Relaxed structures from a DFT study of acetylacetone (enol) adsorbed on fluorinated wurtzite ZnO(10-10), with 11.9 F per nm²

They can include metastable forms and reference structures, such as a clean host or a free molecule. Learned potentials proposed many of the starting structures, and made any amorphous part.

A slab (C5F32H8O50Zn64), relaxed in r2SCAN+rVV10 with the first 72 atoms held:
159
Lattice="12.9027 0 0 0 10.3924 0 0 0 34" pbc="T T F"
F 0.228 5.084 5
F 6.679 5.086 5.002
F 0.231 10.291 5
F 6.679 10.28 5.001
F 3.348 4.795 5.56
F 9.8 4.792 5.567
F 3.35 9.99 5.565
F 9.803 9.985 5.575
Zn 5.143 0.086 6.165
Zn 11.598 0.092 6.163
Zn 5.142 5.278 6.165
Zn 11.596 5.282 6.166
Zn 1.609 5.006 6.352
Zn 8.059 5.004 6.354
Zn 1.609 10.204 6.354
Zn 8.057 10.197 6.355
O 4.894 1.881 6.752
O 11.345 1.885 6.753
O 4.891 7.072 6.755
O 11.343 7.074 6.755
F 1.657 1.815 6.924
F 8.106 1.809 6.923
F 1.655 7.01 6.924
F 8.105 7.008 6.924
Zn 6.365 2.623 7.646
Zn 12.816 2.628 7.646
O 0.067 4.546 7.565
O 6.515 4.541 7.564
Zn 6.362 7.818 7.645
Zn 12.815 7.821 7.645
O 0.065 9.74 7.562
O 6.511 9.736 7.564
Zn 3.394 2.386 7.68
Zn 9.843 2.387 7.68
Zn 3.392 7.582 7.68
Zn 9.842 7.583 7.68
F 2.96 4.326 7.984
F 9.396 4.321 7.989
F 2.952 9.521 7.987
F 9.393 9.515 7.994
Zn 0.012 5.168 9.414
Zn 6.463 5.165 9.413
Zn 0.011 10.362 9.412
Zn 6.462 10.361 9.413
O 0.015 1.943 9.505
O 6.466 1.941 9.506
O 0.015 7.141 9.506
O 6.466 7.138 9.506
O 3.229 1.921 9.574
O 9.68 1.92 9.573
O 3.228 7.118 9.574
O 9.68 7.115 9.574
Zn 3.212 5.186 9.766
Zn 9.664 5.185 9.766
Zn 3.213 10.382 9.767
Zn 9.664 10.382 9.767
Zn 1.595 2.583 10.441
Zn 4.875 2.57 10.447
Zn 8.046 2.583 10.441
Zn 11.327 2.569 10.447
Zn 1.595 7.781 10.441
Zn 4.876 7.765 10.447
Zn 8.047 7.78 10.441
Zn 11.326 7.766 10.447
O 1.552 4.545 10.519
O 4.884 4.542 10.481
O 8.002 4.544 10.52
O 11.336 4.541 10.481
O 1.551 9.742 10.519
O 4.884 9.737 10.481
O 8.002 9.741 10.52
O 11.336 9.738 10.481
O 1.546 1.958 12.317
O 4.876 1.954 12.348
O 8.002 1.958 12.311
Zn 11.349 5.176 12.348
O 11.364 7.145 12.312
O 1.572 7.154 12.311
O 8.067 7.156 12.292
Zn 4.901 10.374 12.339
Zn 11.332 10.374 12.347
O 11.337 1.956 12.35
Zn 1.56 5.188 12.379
Zn 4.9 5.174 12.353
Zn 7.999 5.199 12.376
O 4.914 7.157 12.357
Zn 1.556 10.387 12.371
Zn 8.012 10.388 12.377
Zn 9.661 2.619 13.049
Zn 3.206 2.617 13.067
Zn 3.232 7.768 13.088
Zn 9.7 7.789 13.079
O 3.228 4.554 13.223
O 9.673 4.556 13.21
O 3.231 9.721 13.192
O 9.669 9.738 13.23
O 0.001 4.522 13.329
O 6.449 4.552 13.337
O 6.445 9.737 13.345
O 12.894 9.75 13.333
Zn 0.014 2.554 13.446
Zn 6.462 2.595 13.412
Zn 0.016 7.772 13.387
Zn 6.519 7.764 13.402
F 9.451 1.779 14.847
F 2.902 1.772 14.853
F 2.946 6.955 14.891
F 9.968 7.031 14.889
Zn 3.348 10.214 15.049
Zn 3.392 5.012 15.128
Zn 9.788 5.036 15.096
O 6.96 7.061 15.118
Zn 9.815 10.207 15.117
Zn 6.33 0.016 15.18
Zn 12.772 0.023 15.191
O 6.525 1.939 15.243
Zn 12.783 5.196 15.177
Zn 6.367 5.287 15.223
O 0.014 7.119 15.218
O 0.035 1.944 15.322
F 1.63 9.559 15.794
F 1.651 4.428 15.882
F 8.124 4.367 15.907
O 4.9 4.471 16.03
F 8.079 9.751 15.982
O 11.275 4.528 16.067
O 11.292 9.687 16.087
O 4.794 9.913 16.146
Zn 1.457 7.6 16.44
Zn 8.06 2.391 16.457
Zn 11.397 7.806 16.482
Zn 1.563 2.428 16.558
Zn 5.15 2.666 16.586
Zn 11.527 2.734 16.614
Zn 7.889 7.753 16.588
F 9.789 2.16 17.302
F 3.354 2.302 17.282
F 3.094 7.482 17.418
F 9.608 7.539 17.354
Zn 4.685 8.657 17.538
F 6.661 2.453 17.812
F 0.145 2.812 17.84
F 0.008 7.725 17.763
F 6.429 7.964 17.885
H 12.017 10.289 18.247
O 1.673 0.495 18.261
H 2.641 0.231 18.356
O 3.724 9.634 18.994
C 12.456 0.112 19.229
C 1.002 10.236 19.189
H 12.294 1.175 19.424
H 3.657 7.017 19.941
C 3.001 9.013 19.856
C 1.652 9.354 20.036
H 11.962 9.896 19.981
C 3.62 7.886 20.607
H 1.066 8.822 20.77
H 4.645 8.138 20.88
H 3.046 7.614 21.489

A slab (C5F32H8O50Zn64), relaxed in r2SCAN+rVV10 with the first 72 atoms held:
159
Lattice="12.9027 0 0 0 10.3924 0 0 0 34" pbc="T T F"
F 0.228 5.084 5
F 6.679 5.086 5.002
F 0.231 10.291 5
F 6.679 10.28 5.001
F 3.348 4.795 5.56
F 9.8 4.792 5.567
F 3.35 9.99 5.565
F 9.803 9.985 5.575
Zn 5.143 0.086 6.165
Zn 11.598 0.092 6.163
Zn 5.142 5.278 6.165
Zn 11.596 5.282 6.166
Zn 1.609 5.006 6.352
Zn 8.059 5.004 6.354
Zn 1.609 10.204 6.354
Zn 8.057 10.197 6.355
O 4.894 1.881 6.752
O 11.345 1.885 6.753
O 4.891 7.072 6.755
O 11.343 7.074 6.755
F 1.657 1.815 6.924
F 8.106 1.809 6.923
F 1.655 7.01 6.924
F 8.105 7.008 6.924
Zn 6.365 2.623 7.646
Zn 12.816 2.628 7.646
O 0.067 4.546 7.565
O 6.515 4.541 7.564
Zn 6.362 7.818 7.645
Zn 12.815 7.821 7.645
O 0.065 9.74 7.562
O 6.511 9.736 7.564
Zn 3.394 2.386 7.68
Zn 9.843 2.387 7.68
Zn 3.392 7.582 7.68
Zn 9.842 7.583 7.68
F 2.96 4.326 7.984
F 9.396 4.321 7.989
F 2.952 9.521 7.987
F 9.393 9.515 7.994
Zn 0.012 5.168 9.414
Zn 6.463 5.165 9.413
Zn 0.011 10.362 9.412
Zn 6.462 10.361 9.413
O 0.015 1.943 9.505
O 6.466 1.941 9.506
O 0.015 7.141 9.506
O 6.466 7.138 9.506
O 3.229 1.921 9.574
O 9.68 1.92 9.573
O 3.228 7.118 9.574
O 9.68 7.115 9.574
Zn 3.212 5.186 9.766
Zn 9.664 5.185 9.766
Zn 3.213 10.382 9.767
Zn 9.664 10.382 9.767
Zn 1.595 2.583 10.441
Zn 4.875 2.57 10.447
Zn 8.046 2.583 10.441
Zn 11.327 2.569 10.447
Zn 1.595 7.781 10.441
Zn 4.876 7.765 10.447
Zn 8.047 7.78 10.441
Zn 11.326 7.766 10.447
O 1.552 4.545 10.519
O 4.884 4.542 10.481
O 8.002 4.544 10.52
O 11.336 4.541 10.481
O 1.551 9.742 10.519
O 4.884 9.737 10.481
O 8.002 9.741 10.52
O 11.336 9.738 10.481
O 8.006 1.948 12.311
O 1.551 1.976 12.312
O 4.895 1.95 12.338
O 11.346 1.956 12.347
Zn 4.896 5.188 12.341
Zn 11.358 5.187 12.339
O 1.554 7.174 12.314
O 7.995 7.152 12.319
Zn 4.923 10.368 12.345
Zn 1.565 0.015 12.36
Zn 1.568 5.211 12.368
Zn 8.009 5.186 12.374
O 4.896 7.16 12.351
O 11.338 7.163 12.355
Zn 8.028 10.374 12.385
Zn 11.342 10.371 12.35
Zn 3.224 2.618 13.033
Zn 3.222 7.813 13.049
Zn 9.665 2.595 13.065
Zn 9.653 7.77 13.094
O 9.692 4.536 13.167
O 3.227 4.554 13.204
O 9.692 9.712 13.226
O 3.232 9.753 13.189
O 0.013 4.583 13.338
O 6.44 4.552 13.323
O 6.465 9.709 13.328
O 0.012 9.762 13.326
Zn 0.014 2.616 13.409
Zn 6.47 2.581 13.419
Zn 0.016 7.793 13.419
Zn 6.475 7.741 13.471
F 9.437 1.716 14.845
F 2.988 1.817 14.84
F 2.986 6.957 14.842
F 9.352 6.917 14.883
Zn 12.851 0.108 15.149
Zn 3.393 4.995 15.098
Zn 9.819 4.993 15.066
Zn 9.852 10.134 15.131
Zn 3.387 10.254 15.059
O 6.502 1.893 15.241
Zn 6.356 5.228 15.195
Zn 12.799 5.28 15.192
Zn 6.397 10.36 15.189
O 0.092 2.021 15.267
O 6.478 7.142 15.344
O 0.091 7.194 15.28
F 8.089 4.23 15.617
F 1.656 4.487 15.917
F 1.677 9.649 15.86
F 8.127 9.568 15.866
O 4.872 4.423 16.027
O 11.31 4.497 16.01
O 4.839 9.783 16.065
O 11.387 9.824 16.09
Zn 8.05 2.36 16.429
Zn 1.668 7.651 16.447
Zn 1.593 2.485 16.492
Zn 5.107 2.602 16.566
Zn 11.565 2.717 16.626
Zn 5.126 7.99 16.629
Zn 8.039 7.511 16.687
Zn 11.699 8.035 16.664
F 3.317 2.236 17.29
F 9.777 2.247 17.29
F 3.385 7.405 17.284
F 9.926 7.652 17.281
F 6.65 2.52 17.78
F 0.181 2.56 17.837
O 8.208 5.779 17.784
F 0.327 7.813 17.835
F 6.617 8.184 17.853
H 5.612 5.288 18.004
H 9.859 5.477 18.181
C 7.611 5.197 18.75
O 10.46 4.937 18.755
C 6.149 5.394 18.952
H 5.988 6.414 19.31
C 9.713 4.26 19.597
C 8.34 4.377 19.639
H 5.745 4.685 19.671
H 11.055 2.662 19.887
H 7.799 3.805 20.376
C 10.489 3.373 20.494
H 11.22 3.963 21.05
H 9.845 2.834 21.182

A slab (C5F32H8O50Zn64), relaxed in r2SCAN+rVV10 with the first 72 atoms held:
159
Lattice="12.9027 0 0 0 10.3924 0 0 0 34" pbc="T T F"
F 0.228 5.084 5
F 6.679 5.086 5.002
F 0.231 10.291 5
F 6.679 10.28 5.001
F 3.348 4.795 5.56
F 9.8 4.792 5.567
F 3.35 9.99 5.565
F 9.803 9.985 5.575
Zn 5.143 0.086 6.165
Zn 11.598 0.092 6.163
Zn 5.142 5.278 6.165
Zn 11.596 5.282 6.166
Zn 1.609 5.006 6.352
Zn 8.059 5.004 6.354
Zn 1.609 10.204 6.354
Zn 8.057 10.197 6.355
O 4.894 1.881 6.752
O 11.345 1.885 6.753
O 4.891 7.072 6.755
O 11.343 7.074 6.755
F 1.657 1.815 6.924
F 8.106 1.809 6.923
F 1.655 7.01 6.924
F 8.105 7.008 6.924
Zn 6.365 2.623 7.646
Zn 12.816 2.628 7.646
O 0.067 4.546 7.565
O 6.515 4.541 7.564
Zn 6.362 7.818 7.645
Zn 12.815 7.821 7.645
O 0.065 9.74 7.562
O 6.511 9.736 7.564
Zn 3.394 2.386 7.68
Zn 9.843 2.387 7.68
Zn 3.392 7.582 7.68
Zn 9.842 7.583 7.68
F 2.96 4.326 7.984
F 9.396 4.321 7.989
F 2.952 9.521 7.987
F 9.393 9.515 7.994
Zn 0.012 5.168 9.414
Zn 6.463 5.165 9.413
Zn 0.011 10.362 9.412
Zn 6.462 10.361 9.413
O 0.015 1.943 9.505
O 6.466 1.941 9.506
O 0.015 7.141 9.506
O 6.466 7.138 9.506
O 3.229 1.921 9.574
O 9.68 1.92 9.573
O 3.228 7.118 9.574
O 9.68 7.115 9.574
Zn 3.212 5.186 9.766
Zn 9.664 5.185 9.766
Zn 3.213 10.382 9.767
Zn 9.664 10.382 9.767
Zn 1.595 2.583 10.441
Zn 4.875 2.57 10.447
Zn 8.046 2.583 10.441
Zn 11.327 2.569 10.447
Zn 1.595 7.781 10.441
Zn 4.876 7.765 10.447
Zn 8.047 7.78 10.441
Zn 11.326 7.766 10.447
O 1.552 4.545 10.519
O 4.884 4.542 10.481
O 8.002 4.544 10.52
O 11.336 4.541 10.481
O 1.551 9.742 10.519
O 4.884 9.737 10.481
O 8.002 9.741 10.52
O 11.336 9.738 10.481
O 4.875 1.947 12.341
O 11.325 1.949 12.344
O 1.544 1.952 12.309
O 8.003 1.962 12.313
Zn 4.889 5.183 12.348
O 1.622 7.146 12.286
O 4.917 7.15 12.314
O 8.029 7.16 12.318
Zn 4.878 10.362 12.35
Zn 11.342 10.369 12.344
Zn 1.555 5.19 12.386
Zn 8.007 5.197 12.375
Zn 11.36 5.174 12.351
O 11.363 7.156 12.358
Zn 1.556 10.382 12.377
Zn 8.01 10.389 12.372
Zn 3.203 2.613 13.046
Zn 9.661 2.632 13.051
Zn 3.248 7.772 13.099
Zn 9.685 7.763 13.105
O 3.228 4.547 13.228
O 9.679 4.569 13.225
O 3.211 9.724 13.224
O 9.676 9.717 13.213
O 6.449 4.545 13.333
O 12.901 4.535 13.334
O 6.448 9.748 13.331
O 12.89 9.734 13.347
Zn 0.007 2.579 13.418
Zn 6.451 2.577 13.404
Zn 0.073 7.761 13.39
Zn 6.468 7.773 13.396
F 2.961 1.767 14.837
F 9.4 1.774 14.838
F 3.555 6.986 14.891
F 9.43 6.995 14.944
Zn 3.378 4.99 15.127
Zn 9.853 5.044 15.122
O 0.541 7.033 15.084
Zn 3.343 10.202 15.11
Zn 9.8 10.188 15.072
Zn 6.301 0.038 15.179
Zn 6.329 5.226 15.186
Zn 12.824 5.273 15.221
O 6.496 7.144 15.236
Zn 12.767 10.386 15.192
O 0.053 1.923 15.254
O 6.491 1.956 15.256
F 1.683 4.357 15.907
F 8.111 4.442 15.883
F 8.068 9.668 15.902
O 11.347 4.468 16.028
F 1.616 9.73 15.981
O 4.872 4.473 16.094
O 4.828 9.695 16.064
O 11.242 9.882 16.171
Zn 8.041 2.445 16.419
Zn 1.597 2.384 16.453
Zn 7.897 7.662 16.489
Zn 4.955 7.842 16.526
Zn 11.571 2.655 16.571
Zn 1.467 7.714 16.562
Zn 5.118 2.674 16.65
F 3.33 2.176 17.285
F 9.77 2.278 17.273
F 3.171 7.51 17.35
F 9.5 7.648 17.517
Zn 11.174 8.632 17.587
F 0.188 2.486 17.815
F 6.681 2.472 17.82
F 6.446 7.71 17.794
F 0.014 7.864 17.845
H 8.804 10.227 18.142
C 8.899 0.09 19.2
O 11.14 9.661 19.274
H 8.325 0.991 19.399
C 10.339 0.237 19.548
H 8.479 9.641 19.757
H 12.544 10.232 19.84
C 10.829 1.393 20.173
H 0.493 3.233 20.245
O 0.145 0.598 20.254
H 10.152 2.208 20.375
C 12.175 1.55 20.464
C 12.751 2.797 21.012
H 11.98 3.512 21.284
H 0.475 2.57 21.876

A slab (C5F32H8O50Zn64), relaxed in r2SCAN+rVV10 with the first 72 atoms held:
159
Lattice="12.9027 0 0 0 10.3924 0 0 0 34" pbc="T T F"
F 0.228 5.084 5
F 6.679 5.086 5.002
F 0.231 10.291 5
F 6.679 10.28 5.001
F 3.348 4.795 5.56
F 9.8 4.792 5.567
F 3.35 9.99 5.565
F 9.803 9.985 5.575
Zn 5.143 0.086 6.165
Zn 11.598 0.092 6.163
Zn 5.142 5.278 6.165
Zn 11.596 5.282 6.166
Zn 1.609 5.006 6.352
Zn 8.059 5.004 6.354
Zn 1.609 10.204 6.354
Zn 8.057 10.197 6.355
O 4.894 1.881 6.752
O 11.345 1.885 6.753
O 4.891 7.072 6.755
O 11.343 7.074 6.755
F 1.657 1.815 6.924
F 8.106 1.809 6.923
F 1.655 7.01 6.924
F 8.105 7.008 6.924
Zn 6.365 2.623 7.646
Zn 12.816 2.628 7.646
O 0.067 4.546 7.565
O 6.515 4.541 7.564
Zn 6.362 7.818 7.645
Zn 12.815 7.821 7.645
O 0.065 9.74 7.562
O 6.511 9.736 7.564
Zn 3.394 2.386 7.68
Zn 9.843 2.387 7.68
Zn 3.392 7.582 7.68
Zn 9.842 7.583 7.68
F 2.96 4.326 7.984
F 9.396 4.321 7.989
F 2.952 9.521 7.987
F 9.393 9.515 7.994
Zn 0.012 5.168 9.414
Zn 6.463 5.165 9.413
Zn 0.011 10.362 9.412
Zn 6.462 10.361 9.413
O 0.015 1.943 9.505
O 6.466 1.941 9.506
O 0.015 7.141 9.506
O 6.466 7.138 9.506
O 3.229 1.921 9.574
O 9.68 1.92 9.573
O 3.228 7.118 9.574
O 9.68 7.115 9.574
Zn 3.212 5.186 9.766
Zn 9.664 5.185 9.766
Zn 3.213 10.382 9.767
Zn 9.664 10.382 9.767
Zn 1.595 2.583 10.441
Zn 4.875 2.57 10.447
Zn 8.046 2.583 10.441
Zn 11.327 2.569 10.447
Zn 1.595 7.781 10.441
Zn 4.876 7.765 10.447
Zn 8.047 7.78 10.441
Zn 11.326 7.766 10.447
O 1.552 4.545 10.519
O 4.884 4.542 10.481
O 8.002 4.544 10.52
O 11.336 4.541 10.481
O 1.551 9.742 10.519
O 4.884 9.737 10.481
O 8.002 9.741 10.52
O 11.336 9.738 10.481
O 1.548 1.97 12.308
O 4.881 1.956 12.331
O 8.022 1.972 12.327
O 11.311 1.97 12.349
Zn 4.877 5.187 12.338
O 8.025 7.129 12.315
O 11.37 7.15 12.342
O 1.555 7.165 12.318
O 4.894 7.154 12.336
Zn 4.918 10.378 12.329
Zn 1.567 0.006 12.357
Zn 8.043 0.001 12.389
Zn 1.567 5.206 12.37
Zn 8.032 5.162 12.391
Zn 11.326 5.18 12.354
Zn 11.322 10.382 12.35
Zn 3.217 2.619 13.04
Zn 3.224 7.814 13.044
Zn 9.656 2.647 13.129
Zn 9.684 7.766 13.059
O 3.219 4.551 13.229
O 9.69 9.705 13.232
O 3.237 9.755 13.172
O 6.426 4.556 13.299
O 9.704 4.59 13.31
O 12.901 4.552 13.33
O 0.003 9.745 13.294
O 6.463 9.699 13.28
Zn 0.002 2.582 13.382
Zn 6.457 2.588 13.408
Zn 6.482 7.735 13.422
Zn 0.021 7.778 13.449
F 2.959 1.79 14.833
F 3.057 6.969 14.832
F 9.5 1.662 14.86
F 9.597 7.085 14.925
Zn 3.412 10.24 15.046
Zn 12.866 0.026 15.127
Zn 3.416 5.013 15.124
Zn 12.852 5.298 15.124
Zn 6.288 10.325 15.133
O 6.398 1.847 15.203
O 0.059 1.968 15.239
Zn 6.381 5.21 15.182
Zn 9.853 10.024 15.16
Zn 9.644 5.113 15.259
O 6.536 7.128 15.283
O 0.111 7.181 15.313
F 8.018 3.993 15.428
F 1.7 9.67 15.804
F 8.046 9.703 15.834
F 1.652 4.458 15.883
O 11.319 4.407 15.991
O 4.897 4.469 16.076
O 4.813 9.636 16.055
O 11.408 9.83 16.116
Zn 8.014 2.197 16.363
Zn 11.517 2.445 16.543
Zn 1.572 2.468 16.463
Zn 1.621 7.699 16.476
Zn 5.105 2.634 16.577
Zn 8.022 7.635 16.608
Zn 5.074 7.838 16.606
H 11.321 5.008 16.809
Zn 11.586 8.088 16.927
O 8.771 5.752 17.09
F 3.299 2.253 17.267
F 9.745 2.267 17.27
F 3.318 7.302 17.284
F 9.642 8.29 17.401
F 6.658 2.367 17.749
O 11.491 6.214 17.702
F 0.13 2.632 17.77
F 6.534 7.816 17.869
F 0.423 8.304 17.853
H 6.662 4.894 18.155
C 8.736 5.404 18.333
C 7.397 5.11 18.927
C 11.111 5.909 18.899
C 9.851 5.386 19.181
H 7.057 5.994 19.475
H 7.453 4.273 19.622
H 0.045 5.444 19.826
H 12.515 7.137 19.898
C 12.108 6.128 19.985
H 9.661 5.089 20.204
H 11.694 5.965 20.977

A slab (C5F32H8O50Zn64), relaxed in r2SCAN+rVV10 with the first 72 atoms held:
159
Lattice="12.9027 0 0 0 10.3924 0 0 0 34" pbc="T T F"
F 0.228 5.084 5
F 6.679 5.086 5.002
F 0.231 10.291 5
F 6.679 10.28 5.001
F 3.348 4.795 5.56
F 9.8 4.792 5.567
F 3.35 9.99 5.565
F 9.803 9.985 5.575
Zn 5.143 0.086 6.165
Zn 11.598 0.092 6.163
Zn 5.142 5.278 6.165
Zn 11.596 5.282 6.166
Zn 1.609 5.006 6.352
Zn 8.059 5.004 6.354
Zn 1.609 10.204 6.354
Zn 8.057 10.197 6.355
O 4.894 1.881 6.752
O 11.345 1.885 6.753
O 4.891 7.072 6.755
O 11.343 7.074 6.755
F 1.657 1.815 6.924
F 8.106 1.809 6.923
F 1.655 7.01 6.924
F 8.105 7.008 6.924
Zn 6.365 2.623 7.646
Zn 12.816 2.628 7.646
O 0.067 4.546 7.565
O 6.515 4.541 7.564
Zn 6.362 7.818 7.645
Zn 12.815 7.821 7.645
O 0.065 9.74 7.562
O 6.511 9.736 7.564
Zn 3.394 2.386 7.68
Zn 9.843 2.387 7.68
Zn 3.392 7.582 7.68
Zn 9.842 7.583 7.68
F 2.96 4.326 7.984
F 9.396 4.321 7.989
F 2.952 9.521 7.987
F 9.393 9.515 7.994
Zn 0.012 5.168 9.414
Zn 6.463 5.165 9.413
Zn 0.011 10.362 9.412
Zn 6.462 10.361 9.413
O 0.015 1.943 9.505
O 6.466 1.941 9.506
O 0.015 7.141 9.506
O 6.466 7.138 9.506
O 3.229 1.921 9.574
O 9.68 1.92 9.573
O 3.228 7.118 9.574
O 9.68 7.115 9.574
Zn 3.212 5.186 9.766
Zn 9.664 5.185 9.766
Zn 3.213 10.382 9.767
Zn 9.664 10.382 9.767
Zn 1.595 2.583 10.441
Zn 4.875 2.57 10.447
Zn 8.046 2.583 10.441
Zn 11.327 2.569 10.447
Zn 1.595 7.781 10.441
Zn 4.876 7.765 10.447
Zn 8.047 7.78 10.441
Zn 11.326 7.766 10.447
O 1.552 4.545 10.519
O 4.884 4.542 10.481
O 8.002 4.544 10.52
O 11.336 4.541 10.481
O 1.551 9.742 10.519
O 4.884 9.737 10.481
O 8.002 9.741 10.52
O 11.336 9.738 10.481
O 1.574 1.933 12.315
O 4.919 1.953 12.342
O 8.007 1.968 12.318
O 11.345 1.958 12.336
Zn 4.871 5.186 12.35
Zn 11.369 5.181 12.329
O 1.57 7.169 12.327
O 4.86 7.166 12.35
O 7.999 7.165 12.308
O 11.332 7.152 12.331
Zn 11.328 10.383 12.338
Zn 8.017 0.009 12.37
Zn 1.592 5.198 12.389
Zn 8.018 5.202 12.358
Zn 1.581 10.358 12.391
Zn 4.875 10.375 12.354
Zn 9.675 2.618 13.044
Zn 9.668 7.814 13.04
Zn 3.233 2.569 13.059
Zn 3.205 7.842 13.129
O 3.239 4.508 13.231
O 9.688 4.558 13.172
O 9.67 9.747 13.229
O 0.012 4.502 13.28
O 6.454 4.548 13.295
O 6.45 9.747 13.33
O 3.252 9.787 13.309
O 12.877 9.751 13.299
Zn 0.03 2.538 13.422
Zn 6.473 2.582 13.449
Zn 0.005 7.784 13.409
Zn 6.453 7.777 13.383
F 9.511 1.772 14.832
F 9.41 6.985 14.833
F 3.146 1.889 14.925
F 3.049 6.858 14.86
Zn 9.863 5.043 15.046
Zn 6.401 0.101 15.124
Zn 12.74 5.128 15.132
Zn 6.413 5.22 15.128
Zn 9.867 10.208 15.124
Zn 12.832 0.013 15.183
Zn 3.402 4.827 15.159
O 12.85 7.042 15.203
O 6.51 7.162 15.239
O 0.085 1.931 15.283
O 6.563 1.984 15.313
Zn 3.192 10.31 15.258
F 1.567 9.189 15.428
F 1.595 4.505 15.834
F 8.151 4.473 15.806
F 8.103 9.653 15.883
O 4.867 9.6 15.988
O 11.265 4.439 16.054
O 4.956 4.631 16.117
O 11.348 9.664 16.076
Zn 1.562 7.393 16.363
Zn 8.071 2.502 16.478
Zn 5.065 7.64 16.543
Zn 8.023 7.664 16.463
Zn 1.571 2.438 16.609
Zn 11.524 2.641 16.605
Zn 11.556 7.829 16.577
H 4.87 10.201 16.806
Zn 5.133 2.889 16.929
O 2.32 0.555 17.09
F 9.768 2.105 17.284
F 9.749 7.448 17.267
F 3.293 7.462 17.27
F 3.19 3.09 17.405
O 5.042 1.012 17.699
F 0.207 7.564 17.749
F 6.58 7.831 17.77
F 0.082 2.62 17.869
F 6.872 3.105 17.855
H 0.211 10.092 18.156
C 2.287 0.205 18.332
C 4.665 0.697 18.895
C 0.948 10.307 18.928
C 3.403 0.179 19.178
H 0.61 0.8 19.475
H 1.002 9.47 19.624
H 6.497 0.198 19.811
H 6.093 1.899 19.892
C 5.67 0.896 19.978
H 3.215 10.269 20.199
H 5.259 0.735 20.971

A slab (C5F32H8O50Zn64), relaxed in r2SCAN+rVV10 with the first 72 atoms held:
159
Lattice="12.9027 0 0 0 10.3924 0 0 0 34" pbc="T T F"
F 0.228 5.084 5
F 6.679 5.086 5.002
F 0.231 10.291 5
F 6.679 10.28 5.001
F 3.348 4.795 5.56
F 9.8 4.792 5.567
F 3.35 9.99 5.565
F 9.803 9.985 5.575
Zn 5.143 0.086 6.165
Zn 11.598 0.092 6.163
Zn 5.142 5.278 6.165
Zn 11.596 5.282 6.166
Zn 1.609 5.006 6.352
Zn 8.059 5.004 6.354
Zn 1.609 10.204 6.354
Zn 8.057 10.197 6.355
O 4.894 1.881 6.752
O 11.345 1.885 6.753
O 4.891 7.072 6.755
O 11.343 7.074 6.755
F 1.657 1.815 6.924
F 8.106 1.809 6.923
F 1.655 7.01 6.924
F 8.105 7.008 6.924
Zn 6.365 2.623 7.646
Zn 12.816 2.628 7.646
O 0.067 4.546 7.565
O 6.515 4.541 7.564
Zn 6.362 7.818 7.645
Zn 12.815 7.821 7.645
O 0.065 9.74 7.562
O 6.511 9.736 7.564
Zn 3.394 2.386 7.68
Zn 9.843 2.387 7.68
Zn 3.392 7.582 7.68
Zn 9.842 7.583 7.68
F 2.96 4.326 7.984
F 9.396 4.321 7.989
F 2.952 9.521 7.987
F 9.393 9.515 7.994
Zn 0.012 5.168 9.414
Zn 6.463 5.165 9.413
Zn 0.011 10.362 9.412
Zn 6.462 10.361 9.413
O 0.015 1.943 9.505
O 6.466 1.941 9.506
O 0.015 7.141 9.506
O 6.466 7.138 9.506
O 3.229 1.921 9.574
O 9.68 1.92 9.573
O 3.228 7.118 9.574
O 9.68 7.115 9.574
Zn 3.212 5.186 9.766
Zn 9.664 5.185 9.766
Zn 3.213 10.382 9.767
Zn 9.664 10.382 9.767
Zn 1.595 2.583 10.441
Zn 4.875 2.57 10.447
Zn 8.046 2.583 10.441
Zn 11.327 2.569 10.447
Zn 1.595 7.781 10.441
Zn 4.876 7.765 10.447
Zn 8.047 7.78 10.441
Zn 11.326 7.766 10.447
O 1.552 4.545 10.519
O 4.884 4.542 10.481
O 8.002 4.544 10.52
O 11.336 4.541 10.481
O 1.551 9.742 10.519
O 4.884 9.737 10.481
O 8.002 9.741 10.52
O 11.336 9.738 10.481
O 1.548 1.969 12.308
O 4.881 1.955 12.331
O 8.022 1.972 12.327
O 11.311 1.97 12.349
Zn 4.877 5.187 12.338
O 8.025 7.129 12.315
O 11.37 7.149 12.341
O 1.556 7.164 12.318
O 4.894 7.154 12.336
Zn 4.918 10.377 12.329
Zn 1.567 0.005 12.358
Zn 8.043 0.001 12.389
Zn 1.567 5.205 12.369
Zn 8.032 5.162 12.39
Zn 11.326 5.179 12.354
Zn 11.322 10.382 12.35
Zn 3.217 2.618 13.04
Zn 3.224 7.813 13.044
Zn 9.656 2.646 13.129
Zn 9.684 7.766 13.058
O 3.219 4.55 13.229
O 9.69 9.705 13.231
O 3.237 9.754 13.172
O -0.001 4.55 13.329
O 6.426 4.555 13.3
O 9.703 4.59 13.31
O 0.003 9.744 13.295
O 6.463 9.698 13.281
Zn 0.002 2.58 13.383
Zn 6.457 2.588 13.409
Zn 6.482 7.734 13.422
Zn 0.021 7.778 13.448
F 2.96 1.789 14.833
F 3.059 6.968 14.833
F 9.501 1.662 14.86
F 9.597 7.088 14.925
Zn 3.411 10.239 15.046
Zn 12.865 0.022 15.128
Zn 3.415 5.012 15.124
Zn 12.852 5.297 15.123
Zn 6.289 10.324 15.133
O 6.399 1.846 15.203
O 0.059 1.965 15.239
Zn 6.379 5.21 15.182
Zn 9.854 10.023 15.158
Zn 9.642 5.114 15.258
O 6.536 7.128 15.284
O 0.112 7.18 15.312
F 8.017 3.994 15.433
F 1.7 9.669 15.806
F 8.047 9.699 15.834
F 1.651 4.457 15.883
O 11.318 4.403 15.985
O 4.896 4.466 16.076
O 4.814 9.636 16.055
O 11.407 9.827 16.117
Zn 8.012 2.196 16.364
Zn 11.515 2.443 16.541
Zn 1.57 2.468 16.463
Zn 1.619 7.698 16.478
Zn 5.104 2.631 16.576
Zn 8.024 7.634 16.61
Zn 5.073 7.837 16.605
H 11.323 5.003 16.803
Zn 11.583 8.085 16.931
O 8.78 5.755 17.09
F 3.297 2.252 17.267
F 9.743 2.264 17.27
F 3.317 7.302 17.285
F 9.643 8.288 17.408
O 11.499 6.206 17.7
F 6.655 2.361 17.75
F 0.127 2.638 17.769
F 6.533 7.815 17.869
F 0.421 8.3 17.855
H 6.674 4.878 18.149
C 8.745 5.398 18.33
C 7.404 5.109 18.923
C 11.124 5.882 18.894
C 9.86 5.367 19.176
H 7.058 6.002 19.451
H 7.456 4.284 19.632
H 0.048 5.357 19.802
H 12.57 7.063 19.889
C 12.134 6.065 19.974
H 9.673 5.057 20.195
H 11.724 5.906 20.968
